Relaxed structures from a DFT study of these cases:
- an O vacancy with added H near the interface of nitrided SiO2 on the polar faces of 4H-SiC
- an O vacancy near the interface of nitrided SiO2 on the polar faces of 4H-SiC

They can include metastable forms and reference structures, such as a clean host or a free molecule. Learned potentials proposed many of the starting structures, and made any amorphous part.

A periodic cell (C83H4N13O62Si122, net moment 1 μB), relaxed in HSE06:
284
Lattice="11.0972 0 0 -0.4268 11.089 0 -0.4669 -0.38 26.8402" pbc="T T T"
C 7.995 0.701 0.565
C 2.038 2.061 0.734
C 3.294 7.292 0.71
C 0.211 7.944 0.698
C 10.136 2.939 0.824
C 6.343 6.518 0.769
C 1.221 5.059 0.889
N 8.38 8.787 0.915
N 5.412 9.566 0.896
N 10.551 10.97 0.924
N 5.014 1.377 0.953
N 7.102 3.608 0.999
N 4.201 4.285 1.001
N 9.254 5.823 1.035
N 2.457 10.249 0.968
Si 9.737 1.133 1.332
Si 5.032 7.854 1.309
Si 10.052 9.287 1.319
Si 7.11 10.007 1.28
Si 1.584 0.324 1.382
Si 6.689 1.902 1.375
Si 3.767 2.589 1.389
Si 0.772 3.332 1.448
Si 2.952 5.517 1.448
Si 8.052 7.077 1.426
Si 1.998 8.55 1.353
Si 4.146 10.758 1.39
Si 8.782 4.136 1.457
Si 5.849 4.778 1.46
Si -0.155 6.249 1.489
C 9.69 1.133 3.233
C 4.999 7.774 3.22
C 1.998 8.497 3.247
C 10.132 9.238 3.228
C 7.135 10.03 3.205
C 1.585 0.379 3.269
C 6.717 1.856 3.263
C 3.719 2.592 3.28
C 0.753 3.334 3.312
C 8.838 4.088 3.321
C 5.862 4.829 3.323
C 2.889 5.565 3.314
C -0.114 6.288 3.338
C 7.984 7.057 3.298
C 4.148 10.733 3.272
Si 6.283 0.141 3.896
Si 3.293 0.87 3.909
Si 0.306 1.605 3.901
Si 8.413 2.353 3.907
Si 5.433 3.09 3.915
Si 2.46 3.83 3.929
Si 10.554 4.561 3.939
Si 7.563 5.329 3.939
Si 4.589 6.064 3.923
Si 1.597 6.787 3.925
Si 9.695 7.539 3.921
Si 6.704 8.299 3.878
Si 3.715 9.006 3.881
Si 0.728 9.739 3.889
Si 8.844 10.486 3.862
C 6.282 0.138 5.795
C 3.296 0.874 5.8
C 0.306 1.607 5.79
C 8.418 2.351 5.797
C 5.439 3.094 5.801
C 2.454 3.835 5.81
C 10.555 4.569 5.815
C 7.563 5.325 5.816
C 4.586 6.064 5.807
C 1.593 6.792 5.811
C 9.693 7.538 5.805
C 6.7 8.284 5.783
C 3.716 9.004 5.786
C 0.733 9.736 5.785
C 8.842 10.48 5.766
Si 1.587 0.37 6.407
Si 9.695 1.11 6.402
Si 6.713 1.86 6.426
Si 3.734 2.601 6.42
Si 0.742 3.335 6.417
Si 8.839 4.085 6.415
Si 5.858 4.824 6.431
Si 2.882 5.564 6.424
Si -0.122 6.305 6.419
Si 7.984 7.051 6.428
Si 5 7.785 6.427
Si 2.013 8.514 6.431
Si 10.123 9.259 6.42
Si 7.134 9.999 6.415
Si 4.147 10.729 6.422
C 1.59 0.366 8.285
C 9.695 1.105 8.28
C 6.712 1.864 8.313
C 3.739 2.605 8.297
C 0.742 3.338 8.297
C 8.833 4.091 8.286
C 5.853 4.823 8.318
C 2.884 5.564 8.301
C -0.128 6.311 8.294
C 7.986 7.047 8.319
C 4.998 7.779 8.317
C 2.011 8.513 8.328
C 10.125 9.262 8.312
C 7.132 9.996 8.308
C 4.145 10.728 8.317
Si -0.111 -0.103 8.939
Si 7.992 0.631 8.938
Si 5.003 1.368 8.943
Si 2.041 2.08 8.891
Si 10.098 2.839 8.869
Si 7.137 3.595 8.941
Si 1.17 5.098 8.894
Si 9.274 5.807 8.937
Si 6.277 6.548 8.949
Si 8.418 8.774 8.944
Si 4.15 4.329 8.954
Si 3.293 7.281 8.962
Si 0.297 8.024 8.956
Si 5.426 9.497 8.951
Si 2.435 10.237 8.959
C 2.051 2.07 10.75
C 10.09 2.838 10.716
C -0.104 -0.094 10.842
C 7.993 0.636 10.833
C 4.997 1.369 10.836
C 7.144 3.601 10.833
C 1.171 5.111 10.753
C 9.277 5.804 10.837
C 6.28 6.548 10.843
C 8.419 8.783 10.835
C 5.418 9.486 10.85
C 4.152 4.331 10.86
C 3.285 7.273 10.866
C 0.284 8.02 10.863
C 2.428 10.232 10.868
Si 0.738 3.337 11.143
Si 9.714 1.147 11.438
Si 6.705 1.876 11.442
Si 8.871 4.066 11.44
Si 7.996 7.051 11.437
Si 1.595 0.398 11.505
Si 3.71 2.603 11.464
Si 5.871 4.825 11.482
Si 2.85 5.543 11.493
Si -0.115 6.279 11.491
Si 4.991 7.754 11.496
Si 1.989 8.498 11.489
Si 10.123 9.284 11.477
Si 7.124 10.003 11.455
Si 4.145 10.729 11.463
C 0.739 3.332 12.866
C 9.732 1.175 13.335
C 6.688 1.889 13.31
C 8.004 7.063 13.3
C 7.113 10.013 13.34
C 3.692 2.616 13.371
C 8.909 4.053 13.357
C 5.911 4.835 13.395
C 2.829 5.505 13.43
C -0.123 6.255 13.444
C 4.973 7.724 13.417
C 1.971 8.488 13.373
C 10.116 9.317 13.385
C 4.141 10.716 13.352
C 1.596 0.421 13.491
Si 6.259 0.166 13.944
Si 0.363 1.844 13.89
Si 8.411 2.36 13.924
Si 2.215 3.739 13.883
Si -0.368 4.385 13.895
Si 7.671 5.336 13.922
Si 3.687 8.986 13.929
Si 8.806 10.558 13.944
Si 3.339 0.893 14.004
Si 5.426 3.131 13.99
Si 9.683 7.587 13.956
Si 6.705 8.268 13.968
Si 4.557 5.963 14.057
Si 1.571 6.737 14.084
Si 0.722 9.747 14.067
C 0.739 3.302 15.179
H 6.72 8.264 15.449
O 7.968 5.46 15.534
O 3.645 0.976 15.627
O 8.393 2.192 15.563
O 3.488 8.948 15.551
O 8.552 10.743 15.578
N 6.303 0.418 15.685
O 4.554 5.675 15.696
N 9.511 7.785 15.667
N 5.379 3.109 15.751
N 0.739 9.434 15.812
N 1.639 6.804 15.863
Si 7.923 0.758 16.188
Si 5.061 1.472 16.289
H 0.724 3.273 16.267
Si 2.133 8.448 16.287
Si 9 6.328 16.426
Si 5.021 4.498 16.735
O 10.374 5.457 16.688
Si -0.613 8.782 16.695
Si 0.619 6.268 17.178
O 6.133 5.181 17.708
O 0.036 7.692 17.72
O 7.911 0.867 17.767
O 3.936 3.934 17.843
O 8.239 6.768 17.751
O 2.583 8.451 17.815
O 9.783 9.698 17.828
O 4.909 1.52 17.904
H 10.013 3.084 18.224
Si 6.893 6.346 18.524
O 1.16 5.666 18.607
O 5.984 7.675 18.701
O 0.301 0.649 18.825
Si 4.006 2.587 18.756
O 2.525 1.988 18.964
Si 10.025 10.476 19.219
Si 7.631 0.382 19.271
O 6.041 10.337 19.323
Si 2.476 8.859 19.357
O 2.091 10.427 19.402
Si 1.734 0.743 19.576
Si 5.548 8.836 19.742
O 9.013 -0.243 19.776
O 7.455 5.801 19.929
Si 0.689 6.381 20.027
O 3.958 8.766 19.976
O 7.423 1.726 20.139
O 10.151 6.208 20.128
O 1.437 7.841 20.084
O 4.625 2.786 20.226
O -0.37 9.828 20.568
Si 8.814 5.511 20.756
O 8.931 3.884 20.873
O 1.417 0.883 21.171
O 6.221 8.459 21.152
Si 7.92 2.702 21.341
O 1.198 5.673 21.398
Si 5.132 2.61 21.746
Si 0.214 10.695 21.834
O 6.549 3.381 21.893
O 5.448 1.075 22.176
O 8.573 6.122 22.223
O 7.624 10.412 22.164
O 8.64 1.832 22.505
Si 6.621 9.206 22.509
O 10.532 0.067 22.779
O 3.997 3.118 22.759
O 1.267 9.935 22.803
Si 8.975 0.33 23.009
Si 1.299 5.78 23.003
O 5.341 9.818 23.269
O 7.349 8.152 23.445
O 1.847 4.369 23.529
Si 7.74 6.601 23.497
O 2.342 6.919 23.465
Si 5.297 0.24 23.553
O 6.408 5.703 23.691
O -0.086 6.108 23.756
O 3.738 0.217 23.888
Si 3.194 3.664 24.038
Si 2.042 10.367 24.165
O 8.624 0.014 24.574
O 4.588 7.319 24.687
O 6.151 0.869 24.798
O 4.202 4.686 24.78
Si 5.297 5.867 24.84
O 8.65 6.534 24.81
Si 2.994 7.527 24.802
O 2.562 9.058 24.93
O 1.522 0.145 25.137
O 2.652 2.547 25.075
Si 10.133 6.047 25.113
O -0.041 2.17 25.236
O 8.286 2.361 25.372
Si 7.612 0.863 25.528
O 9.983 4.471 25.494
Si 1.437 1.662 25.697
Si 9.744 2.912 25.848
O 2.551 6.721 26.146
O -0.291 7.138 26.146
O 6.107 5.878 26.23
H 0.793 4.685 26.64

A periodic cell (C83H4N13O62Si122, charge -1), relaxed in HSE06:
284
Lattice="11.0972 0 0 -0.4268 11.089 0 -0.4669 -0.38 26.8402" pbc="T T T"
C 8.047 0.674 0.524
C 2.062 2.047 0.741
C 3.311 7.275 0.694
C 0.227 7.932 0.689
C 10.162 2.925 0.815
C 6.361 6.507 0.761
N 5.04 1.366 0.942
C 1.242 5.047 0.888
N 8.403 8.771 0.91
N 5.436 9.557 0.89
N 10.579 10.956 0.925
N 7.127 3.6 0.985
N 4.222 4.273 1.001
N 9.273 5.813 1.033
N 2.481 10.238 0.969
Si 9.761 1.119 1.319
Si 6.725 1.885 1.332
Si 5.05 7.844 1.294
Si 2.018 8.539 1.336
Si 10.075 9.276 1.312
Si 7.139 9.999 1.261
Si 1.609 0.313 1.377
Si 3.79 2.576 1.381
Si 0.795 3.318 1.441
Si 8.806 4.123 1.443
Si 2.972 5.506 1.443
Si 8.071 7.065 1.418
Si 4.169 10.749 1.377
Si 5.871 4.767 1.45
Si -0.135 6.238 1.482
C 9.709 1.125 3.227
C 6.74 1.846 3.24
C 5.013 7.766 3.211
C 2.013 8.488 3.239
C 10.148 9.23 3.225
C 7.154 10.022 3.196
C 1.602 0.37 3.268
C 3.739 2.583 3.276
C 0.77 3.326 3.31
C 8.855 4.08 3.312
C 5.88 4.821 3.316
C 2.905 5.557 3.311
C -0.098 6.281 3.334
C 7.999 7.05 3.293
C 4.166 10.727 3.265
Si 6.301 0.135 3.883
Si 3.31 0.863 3.903
Si 0.323 1.597 3.896
Si 8.43 2.344 3.895
Si 5.454 3.079 3.902
Si 2.477 3.822 3.924
Si 10.569 4.554 3.933
Si 7.58 5.321 3.932
Si 4.606 6.056 3.916
Si 1.612 6.78 3.919
Si 9.709 7.531 3.916
Si 6.718 8.293 3.868
Si 3.73 8.999 3.872
Si 0.744 9.731 3.883
Si 8.86 10.48 3.855
C 6.293 0.137 5.786
C 3.307 0.871 5.796
C 0.316 1.605 5.787
C 8.428 2.349 5.79
C 5.451 3.09 5.794
C 2.465 3.832 5.807
C 10.565 4.567 5.812
C 7.573 5.322 5.812
C 4.597 6.061 5.803
C 1.603 6.789 5.808
C 9.702 7.534 5.802
C 6.71 8.281 5.778
C 3.726 9.001 5.78
C 0.743 9.732 5.781
C 8.852 10.477 5.762
Si 1.597 0.368 6.402
Si 9.704 1.109 6.397
Si 6.723 1.858 6.42
Si 3.745 2.599 6.416
Si 0.751 3.334 6.414
Si 8.848 4.083 6.412
Si 5.867 4.822 6.427
Si 2.891 5.562 6.422
Si -0.113 6.303 6.417
Si 7.992 7.048 6.424
Si 5.009 7.783 6.423
Si 2.023 8.511 6.429
Si 10.132 9.256 6.416
Si 7.143 9.998 6.409
Si 4.157 10.727 6.416
C 1.594 0.368 8.281
C 9.698 1.108 8.274
C 6.715 1.867 8.309
C 3.744 2.608 8.294
C 0.746 3.343 8.295
C 8.836 4.094 8.284
C 5.856 4.825 8.316
C 2.888 5.567 8.301
C -0.123 6.314 8.293
C 7.989 7.048 8.318
C 5.001 7.78 8.314
C 2.016 8.514 8.326
C 10.129 9.263 8.309
C 7.134 9.998 8.303
C 4.149 10.73 8.312
Si -0.11 -0.1 8.934
Si 7.994 0.634 8.935
Si 5.005 1.369 8.942
Si 2.043 2.084 8.888
Si 10.101 2.843 8.868
Si 7.139 3.598 8.941
Si 1.173 5.103 8.898
Si 9.278 5.81 8.941
Si 8.419 8.777 8.94
Si 5.427 9.498 8.95
Si 4.152 4.333 8.956
Si 6.278 6.551 8.952
Si 3.297 7.283 8.966
Si 0.301 8.027 8.96
Si 2.438 10.239 8.957
C 2.046 2.079 10.745
C 10.087 2.846 10.715
C -0.11 -0.086 10.834
C 7.989 0.643 10.829
C 4.992 1.373 10.835
C 7.141 3.609 10.833
C 1.17 5.123 10.759
C 9.28 5.813 10.843
C 6.274 6.555 10.848
C 8.414 8.79 10.829
C 5.412 9.49 10.848
C 4.147 4.341 10.865
C 3.283 7.279 10.872
C 0.284 8.03 10.868
C 2.423 10.238 10.863
Si 0.734 3.348 11.147
Si 9.709 1.155 11.436
Si 6.7 1.883 11.441
Si 8.87 4.075 11.445
Si 7.991 7.06 11.438
Si 1.587 0.406 11.497
Si 3.704 2.611 11.463
Si 5.866 4.831 11.489
Si 2.844 5.555 11.513
Si -0.112 6.292 11.511
Si 4.983 7.763 11.513
Si 1.991 8.507 11.5
Si 10.115 9.294 11.474
Si 7.116 10.009 11.453
Si 4.137 10.731 11.466
C 0.729 3.351 12.87
C 9.72 1.189 13.331
C 6.677 1.898 13.304
C 7.993 7.075 13.295
C 7.094 10.024 13.331
C 3.68 2.626 13.363
C 8.903 4.067 13.359
C 5.902 4.841 13.401
C 4.958 7.737 13.442
C 1.971 8.506 13.381
C 10.098 9.334 13.373
C 4.123 10.72 13.352
C 1.579 0.433 13.466
C 2.818 5.524 13.459
C -0.119 6.277 13.473
Si 6.236 0.177 13.941
Si 0.353 1.855 13.885
Si 8.398 2.374 13.925
Si 2.206 3.75 13.891
Si -0.372 4.402 13.912
Si 7.662 5.349 13.923
Si 8.783 10.575 13.94
Si 3.316 0.901 13.986
Si 5.411 3.133 13.998
Si 9.668 7.608 13.96
Si 6.696 8.28 13.973
Si 3.671 9.001 13.981
Si 4.552 5.97 14.081
Si 1.577 6.78 14.144
Si 0.707 9.759 14.051
C 0.732 3.302 15.182
O 7.956 5.49 15.528
H 6.72 8.282 15.452
O 3.588 0.974 15.604
O 8.356 2.212 15.559
O 3.465 8.983 15.613
O 8.489 10.77 15.557
N 6.25 0.429 15.674
O 4.56 5.674 15.714
N 9.472 7.825 15.662
N 5.338 3.096 15.753
N 0.708 9.463 15.768
N 1.661 6.893 15.937
Si 7.867 0.78 16.184
Si 4.991 1.463 16.295
H 0.72 3.269 16.268
Si 8.995 6.353 16.42
Si 2.094 8.579 16.398
O 10.377 5.479 16.616
Si -0.63 8.831 16.676
Si 5.013 4.483 16.753
Si 0.586 6.306 17.183
O 6.173 5.127 17.688
O -0.056 7.708 17.717
O 9.871 9.903 17.688
O 7.81 0.894 17.756
O 8.261 6.73 17.774
O 4.768 1.5 17.895
O 3.932 3.951 17.864
O 2.308 8.89 17.951
Si 6.899 6.304 18.521
O 1.107 5.615 18.569
O 5.976 7.619 18.638
Si 3.875 2.575 18.757
O -0.071 0.979 18.901
O 2.348 2.112 18.873
Si 7.518 0.272 19.217
O 5.874 10.284 19.208
Si 9.952 10.593 19.15
Si 2.342 8.882 19.602
O 8.423 10.604 19.629
Si 0.985 1.901 19.747
Si 5.473 8.767 19.674
H 0.39 3.22 19.943
O 7.42 5.761 19.942
O 3.907 8.563 19.894
Si 0.648 6.239 20.039
O 10.118 6.052 20.116
O 1.381 7.666 20.117
O 7.358 1.568 20.156
O 4.534 2.713 20.227
O -0.403 9.859 20.357
O 1.951 10.218 20.353
Si 8.775 5.371 20.738
O 8.862 3.748 20.774
O 6.223 8.459 21.062
O 1.249 1.181 21.163
Si 7.924 2.539 21.328
O 1.165 5.51 21.404
Si 0.602 10.647 21.453
Si 5.098 2.501 21.727
O 6.55 3.211 21.903
O 5.354 0.958 22.153
O 8.582 5.914 22.239
O 7.697 10.342 22.159
O 8.774 1.708 22.422
Si 6.673 9.153 22.43
O -0.377 -0.147 22.54
O 4.013 3.075 22.768
O 1.445 10.037 22.752
Si 9.227 0.191 22.892
Si 1.303 5.695 22.997
O 5.39 9.726 23.228
O 7.377 8.045 23.325
O 2.363 6.831 23.436
Si 5.353 0.14 23.546
Si 7.751 6.506 23.465
O 1.849 4.301 23.572
O 6.405 5.637 23.695
O -0.069 6.075 23.756
Si 3.219 3.615 24.047
O 3.863 0.136 24.105
Si 2.084 10.352 24.167
O 8.849 -0.015 24.512
O 6.313 0.78 24.704
O 4.58 7.285 24.684
O 4.211 4.651 24.795
Si 5.297 5.838 24.836
O 8.654 6.499 24.791
Si 2.978 7.478 24.775
O 2.489 8.982 24.925
O 2.711 2.504 25.106
Si 10.142 6.031 25.102
O 1.556 0.111 25.165
O 0.019 2.174 25.239
O 8.357 2.325 25.332
Si 7.767 0.789 25.421
O 10.006 4.461 25.509
Si 1.48 1.628 25.696
Si 9.791 2.894 25.831
O 2.56 6.669 26.138
O -0.291 7.126 26.14
O 6.12 5.867 26.223
H 0.814 4.674 26.639
